Relaxed crystal structures

TiNiPt2 (Cmcm), relaxed in r2SCAN:
{"group": "Cmcm", "cell": {"a": 5.453, "b": 9.333, "c": 4.372}, "sites": [["Ti", "4c", 0, 0.3317, 0.25], ["Ni", "4c", 0, 0.8374, 0.25], ["Pt", "8g", 0.2463, 0.0895, 0.25]]}

TiPt3 (Pmmn), relaxed in PBE:
{"group": "Pmmn", "origin": 1, "cell": {"a": 5.607, "b": 4.476, "c": 4.916}, "sites": [["Ti", "2a", 0, 0, 0.6642], ["Pt", "2b", 0, 0.5, 0.3323], ["Pt", "4f", 0.2478, 0, 0.1704]]}

TiPt3 (Pmmn), relaxed in r2SCAN:
{"group": "Pmmn", "origin": 1, "cell": {"a": 5.567, "b": 4.446, "c": 4.884}, "sites": [["Ti", "2a", 0, 0, 0.6644], ["Pt", "2b", 0, 0.5, 0.3323], ["Pt", "4f", 0.2476, 0, 0.1703]]}

TiPt3 (C2/m), relaxed in r2SCAN:
{"group": "C2/m", "cell": {"a": 13.826, "b": 5.539, "c": 4.874, "beta": 103.5}, "sites": [["Ti", "2a", 0, 0, 0], ["Ti", "4i", 0.6691, 0, 0.7843], ["Pt", "2b", 0, 0.5, 0], ["Pt", "4h", 0, 0.2495, 0.5], ["Pt", "4i", 0.1691, 0, 0.7865], ["Pt", "8j", 0.1656, 0.2538, 0.2802]]}

Ti2NiPt5 (Pmm2), relaxed in r2SCAN:
{"group": "Pmm2", "cell": {"a": 5.527, "b": 4.387, "c": 4.809}, "sites": [["Ti", "1a", 0, 0, 0.6644], ["Ti", "1d", 0.5, 0.5, 0.3399], ["Ni", "1b", 0, 0.5, 0.3276], ["Pt", "1c", 0.5, 0, 0.6755], ["Pt", "2e", 0.2425, 0, 0.1814], ["Pt", "2f", 0.247, 0.5, 0.8307]]}

TiNiPt2 (I4/mmm), relaxed in PBE:
{"group": "I4/mmm", "cell": {"a": 3.881, "c": 7.592}, "sites": [["Ti", "2a", 0, 0, 0], ["Ni", "2b", 0, 0, 0.5], ["Pt", "4d", 0, 0.5, 0.25]]}

TiPt3 (I4/mmm), relaxed in PBE:
{"group": "I4/mmm", "cell": {"a": 3.938, "c": 15.885}, "sites": [["Ti", "4e", 0, 0, 0.1288], ["Pt", "4c", 0, 0.5, 0], ["Pt", "4d", 0, 0.5, 0.25], ["Pt", "4e", 0, 0, 0.3777]]}

TiNiPt2 (I4/mmm), relaxed in r2SCAN:
{"group": "I4/mmm", "cell": {"a": 3.856, "c": 7.517}, "sites": [["Ti", "2a", 0, 0, 0], ["Ni", "2b", 0, 0, 0.5], ["Pt", "4d", 0, 0.5, 0.25]]}
